Relaxed structures: I4/mmm Sr2ZnN2(001) on P4/nmm SnO(001)

1 cell of Sr2ZnN2(001) on 1 of SnO(001), with [100] along [100]; the film is strained by −1.1% and −1.1% in the plane and +0.7% along its normal. The learned potential PET-MAD placed the film on the substrate, for up to three pairs of terminations. DFT then relaxed up to 6 Å on each side of the interface, with the rest of the substrate held and the rest of the film rigid, and the same atoms of each slab alone.

The interface (8 N, 10 O, 10 Sn, 8 Sr and 4 Zn atoms), relaxed in r2SCAN+rVV10:
40
Lattice="3.7972 0 0 0 3.7972 0 0 0 64" pbc="T T F"
Sn 3.792 1.901 7.664
O 3.792 0.004 8.826
O 1.893 1.902 8.826
Sn 1.894 0.003 9.978
Sn 0 1.899 12.57
O 0 0 13.721
O 1.899 1.899 13.721
Sn 1.899 0 14.873
Sn 0 1.899 17.34
O 0 0 18.492
O 1.899 1.899 18.492
Sn 1.899 0 19.644
Sn 0 1.899 22.111
O 0 0 23.263
O 1.899 1.899 23.263
Sn 1.899 0 24.414
Sn 0.004 1.898 26.87
O 1.903 1.899 28.057
O 0.004 3.797 28.057
Sn 1.902 3.797 29.173
Sr 1.933 0.014 32.798
N 0.033 1.911 33.126
Zn 0.039 1.918 34.938
N 0.044 1.924 36.765
Sr 1.943 0.024 36.947
Sr 0.045 1.924 39.308
N 1.943 0.025 39.515
Zn 1.943 0.025 41.343
N 1.943 0.025 43.171
Sr 0.045 1.924 43.379
Sr 1.943 0.025 45.742
N 0.045 1.924 45.949
Zn 0.044 1.924 47.777
N 0.044 1.924 49.605
Sr 1.943 0.025 49.813
Sr 0.041 1.924 52.171
N 1.941 0.025 52.36
Zn 1.944 0.027 54.184
N 1.946 0.025 56.004
Sr 0.049 1.926 56.312

The strained slab of I4/mmm Sr2ZnN2(001) alone (8 N, 8 Sr and 4 Zn atoms), relaxed in r2SCAN+rVV10:
20
Lattice="3.7972 0 0 0 3.7972 0 0 0 38.4" pbc="T T F"
Sr 1.95 0.031 7.493
N 0.05 1.93 7.74
Zn 0.051 1.929 9.565
N 0.051 1.929 11.387
Sr 1.95 0.03 11.6
Sr 0.051 1.929 13.946
N 1.95 0.03 14.153
Zn 1.95 0.03 15.981
N 1.949 0.03 17.809
Sr 0.051 1.929 18.017
Sr 1.95 0.03 20.38
N 0.051 1.928 20.587
Zn 0.051 1.929 22.415
N 0.051 1.928 24.243
Sr 1.95 0.03 24.451
Sr 0.047 1.928 26.809
N 1.948 0.03 26.998
Zn 1.95 0.031 28.822
N 1.952 0.029 30.642
Sr 0.055 1.93 30.95
